Relaxed structures: amorphous Co66B18Hf16

A learned potential made each cell by melting and quenching, and DFT then relaxed it at 0 K.

A cell of the glass, with its volume free (18 B, 66 Co and 16 Hf atoms), relaxed in r2SCAN:
100
Lattice="10.4549 0 0 0 10.4549 0 0 0 10.4549" pbc="T T T"
Co 5.488 6.098 0.092
Hf 3.67 9.91 0.21
Co 10.334 2.277 0.259
Co 4.524 3.394 0.311
Co 8.998 6.395 0.28
Co 1.334 8.863 0.398
B 5.09 1.378 0.883
Co 0.277 4.759 0.852
Co 5.684 8.411 0.869
B 7.192 6.951 0.972
B 3.424 1.861 1.092
Co 2.056 3.332 1.089
Co 7.113 4.812 1.064
Co 9.84 0 1.278
Co 1.655 0.801 1.366
Co 3.462 7.313 1.432
Co 0.845 6.907 1.728
Co 8.064 8.6 1.674
Co 6.349 2.636 1.813
Co 4.896 5.072 1.976
Co 8.664 3.424 2.091
B 10.073 8.525 2.145
Co 5.983 10.297 2.203
Co 2.598 5.191 2.442
B 4.335 8.959 2.425
Co 10.368 1.933 2.548
Co 3.754 0.576 2.629
Co 8.047 1.07 2.599
Co 2.056 9.089 2.561
Co 4.193 3.137 2.933
Hf 9.018 6 2.888
Co 0.564 4.107 3.099
Co 2.085 2.176 3.196
B 2.208 7.116 3.194
Hf 6.178 7.377 3.266
Co 6.737 4.666 3.509
B 8.736 8.317 3.493
B 7.267 2.716 3.617
B 0.982 5.936 3.652
Co 5.749 1.503 3.87
Co 0.38 7.871 4.046
Co 3.781 7.874 4.052
Hf 9.872 10.353 4.083
Co 4.202 5.494 4.155
Co 7.254 9.745 4.227
Co 4.807 9.854 4.32
Co 2.356 10.156 4.559
Hf 9.273 3.262 4.717
Co 3.644 1.678 4.876
Co 1.014 1.558 5.154
Hf 2.224 3.96 5.239
Co 2.184 6.521 5.166
Co 7.55 1.362 5.31
Co 10.326 5.609 5.329
Co 8.731 7.65 5.334
Co 7.767 5.494 5.511
Hf 5.626 3.606 5.558
Co 5.566 6.375 5.689
Co 5.968 8.593 5.872
B 0.455 7.475 6.042
Co 0.616 9.657 6.239
Co 9.441 1.297 6.497
Hf 5.336 0.575 6.61
Hf 3.22 8.454 6.619
Co 2.618 0.848 6.779
Co 3.768 5.382 6.819
Co 0.665 3.067 7.089
Hf 8.272 9.56 7.055
B 6.579 5.351 7.214
B 0.726 1.007 7.346
Co 3.852 2.818 7.3
Co 1.489 5.905 7.361
Co 7.091 7.318 7.371
Hf 8.292 3.485 7.582
B 2.355 4.136 7.775
Hf 9.394 6.27 7.837
Co 0.624 8.092 7.88
B 5.819 2.566 7.967
Co 7.36 1.31 8.085
Co 5.007 6.769 8.241
B 3.594 10.41 8.289
Co 5.223 4.368 8.493
Co 5.349 9.159 8.58
Co 1.582 10.064 8.581
Co 9.749 0.816 8.878
Co 0.598 4.249 9.02
Co 7.228 5.493 9.129
Co 2.713 7.899 9.072
Co 4.927 1.295 9.226
Hf 2.234 2.063 9.24
B 8.512 2.129 9.637
Co 7.195 7.878 9.59
Co 0.76 6.664 9.823
Co 6.727 2.989 9.896
Hf 3.009 5.365 9.906
Hf 9.563 8.749 9.852
Co 8.907 4.07 10.042
B 4.425 7.643 9.99
B 0.7 0.251 10.191
Hf 7.084 0.177 10.388

A cell of the glass, with its volume free (18 B, 66 Co and 16 Hf atoms), relaxed in r2SCAN:
100
Lattice="10.4213 0 0 0 10.4213 0 0 0 10.4213" pbc="T T T"
Co 5.89 4.868 0.027
Hf 1.625 3.392 0.176
Co 8.546 1.444 0.258
Co 8.763 8.063 0.324
Co 0.887 0.886 0.547
Hf 5.9 1.975 0.549
B 9.757 6.327 0.453
Hf 4.593 9.667 0.76
Hf 9.091 3.962 0.958
Co 4.023 3.699 1.126
Hf 3.647 6.694 1.104
B 7.063 8.829 1.128
Co 2.055 9.373 1.064
Co 1.018 5.606 1.346
Hf 7.246 6.364 1.43
Co 9.305 10.1 1.626
Co 6.978 0.024 2.22
B 2.511 4.624 2.188
Hf 3.008 1.439 2.329
Co 10.345 1.908 2.318
Hf 0.336 7.858 2.434
Co 5.64 8.064 2.544
Co 8.043 1.943 2.75
Co 5.027 5.259 2.686
Co 8.14 8.235 2.836
Co 7.184 4.27 2.85
Co 9.243 5.75 2.931
Co 3.097 8.71 3
Co 5.611 2.52 3.051
Co 0.766 3.944 3.109
Co 1.025 0.043 3.165
B 9.056 3.611 3.333
Co 5.054 0.07 3.381
Co 3.425 3.663 3.641
Co 2.307 6.163 3.568
B 4.218 7.026 3.592
B 4.811 8.667 4.283
Hf 9.171 10.084 4.367
B 5.484 4.032 4.454
Co 1.815 2.183 4.61
Co 9.717 2.207 4.611
Hf 6.607 6.417 4.597
Co 1.279 8.698 4.748
Co 6.811 9.04 4.703
Co 3.027 10.26 4.73
Co 6.959 1.031 4.754
Co 9.245 7.453 4.775
Co 4.463 1.825 4.923
Co 7.38 3.278 4.981
Co 4.177 5.464 4.952
Co 1.732 4.388 5.339
Hf 9.564 4.878 5.295
Co 3.561 7.68 5.451
Co 1.096 6.722 5.649
Co 0.868 0.386 5.716
Co 5.034 10.177 5.88
B 8.419 1.762 6.187
Co 3.699 3.484 6.192
B 8.013 7.955 6.355
Co 5.773 4.375 6.53
B 4.905 6.351 6.561
Co 9.94 8.813 6.708
Co 10.304 2.542 6.766
Co 7.764 10.081 6.803
Co 2.917 5.622 7.024
B 9.813 0.422 7.071
Hf 2.84 1.347 7.12
Co 7.086 6.253 7.08
Co 2.955 9.242 7.085
B 0.921 5.452 7.214
Hf 6.15 1.774 7.274
Co 8.093 3.756 7.257
Co 9.588 6.53 7.266
B 3.563 7.367 7.494
B 1.052 9.904 7.511
Hf 5.751 8.502 7.609
B 9.943 4.5 7.722
Co 1.646 3.714 7.916
Co 1.363 7.584 7.948
Co 8.541 1.405 8.296
B 6.565 4.729 8.429
Co 8.09 8.022 8.443
Co 4.905 6.156 8.527
Co 0.814 1.39 8.61
Co 4.612 0.199 8.721
Hf 4.211 3.695 8.81
Co 9.809 3.143 9.123
B 6.771 6.453 9.092
B 9.845 7.223 9.199
Co 0.378 5.45 9.305
Co 8.419 5.486 9.258
Co 3.508 8.097 9.341
Co 2.167 9.946 9.253
Co 7.357 3.158 9.433
Co 2.612 5.709 9.421
Hf 9.885 9.733 9.356
Co 7.141 10.056 9.758
Co 3.285 1.452 10.047
Co 5.955 7.796 10.195
Co 1.116 7.59 10.321

A cell of the glass, with its volume free (18 B, 66 Co and 16 Hf atoms), relaxed in r2SCAN:
100
Lattice="10.4313 0 0 0 10.4313 0 0 0 10.4313" pbc="T T T"
Co 1.73 4.354 0.037
Co 10.069 3.191 0.248
Co 4.659 6.559 0.314
Hf 3.13 1.537 0.401
Co 8.646 5.149 0.356
Co 5.503 2.692 0.505
Co 9.737 7.248 1.144
Co 3.788 4.345 1.16
Hf 6.971 7.536 1.196
Co 5.327 0.094 1.329
B 1.262 0.285 1.293
Hf 2.395 7.292 1.289
Co 6.192 5.024 1.52
Co 9.927 1.155 1.588
Co 7.881 3.279 1.57
Co 8.188 9.816 1.6
Co 0.21 5.125 1.685
Co 0.231 9.188 1.944
Co 2.842 9.768 2.004
Co 1.454 2.915 2.053
B 4.617 6.271 2.235
B 5.523 3.383 2.455
Co 4.762 8.383 2.464
B 8.186 1.143 2.599
Co 6.319 1.628 2.604
Co 3.825 2.298 2.726
Co 2.309 5.099 2.772
Co 8.546 5.609 2.777
Co 9.336 2.718 3.19
Co 8.703 7.924 3.232
Co 4.518 4.66 3.535
Hf 1.478 0.757 3.683
Co 9.389 10.311 3.732
Co 4.355 0.206 3.765
Co 7.012 4.041 3.778
Co 3.51 6.911 3.801
B 3.179 8.963 3.833
Hf 6.817 9.684 3.764
Hf 0.704 7.756 4.02
Hf 6.086 6.546 4.163
Hf 0.392 4.332 4.304
Co 2.721 3.403 4.499
Co 5.286 2.481 4.634
Co 7.562 1.778 4.691
B 3.441 1.574 4.919
B 8.602 3.568 4.922
B 9.061 8.721 5.121
B 2.75 8.007 5.235
Co 4.855 8.611 5.18
Co 9.833 1.788 5.29
Co 2.297 5.784 5.334
Hf 8.667 6.236 5.454
Co 0.376 9.807 5.802
Co 8.42 10.429 5.932
Co 5.85 0.366 6.069
Co 1.576 2.088 6.12
Co 7.152 4.098 6.229
Hf 4.496 4.553 6.237
Co 7.116 8.47 6.17
B 1.634 4.128 6.404
Hf 3.049 10.093 6.41
B 5.941 2.454 6.573
Co 3.898 7.098 6.625
Co 3.997 2.155 6.721
Co 9.586 3.709 6.713
Co 0.316 5.703 6.756
Co 1.521 7.669 6.777
Co 6.438 6.354 7.005
Co 9.543 8.214 7.175
Co 7.676 1.948 7.331
B 2.534 3.212 7.569
Hf 10.093 1.048 7.721
Co 5.254 8.765 7.779
Co 2.452 5.305 7.912
Co 8.68 5.791 8.023
Co 7.548 10.15 7.99
Co 1.162 9.413 8.204
Co 2.397 1.305 8.396
Co 6.051 3.541 8.443
Co 0.711 3.499 8.483
Co 4.698 5.952 8.459
Co 7.497 7.899 8.533
Hf 5.163 0.942 8.594
Co 8.541 3.624 8.85
Co 3.016 7.663 8.888
B 3.171 9.878 8.909
Co 3.752 3.508 9.088
Hf 0.559 6.523 9.235
B 5.623 7.698 9.436
Co 6.779 5.825 9.5
B 3.137 5.64 9.797
B 8.624 6.887 9.801
Hf 9.434 9.251 9.878
Co 0.624 1.155 10.023
Co 6.564 9.553 10.031
B 5.222 4.621 10.076
B 6.969 3.952 10.246
Hf 7.769 1.437 10.276
Co 1.761 9.361 10.328
Co 4.276 9.031 10.36
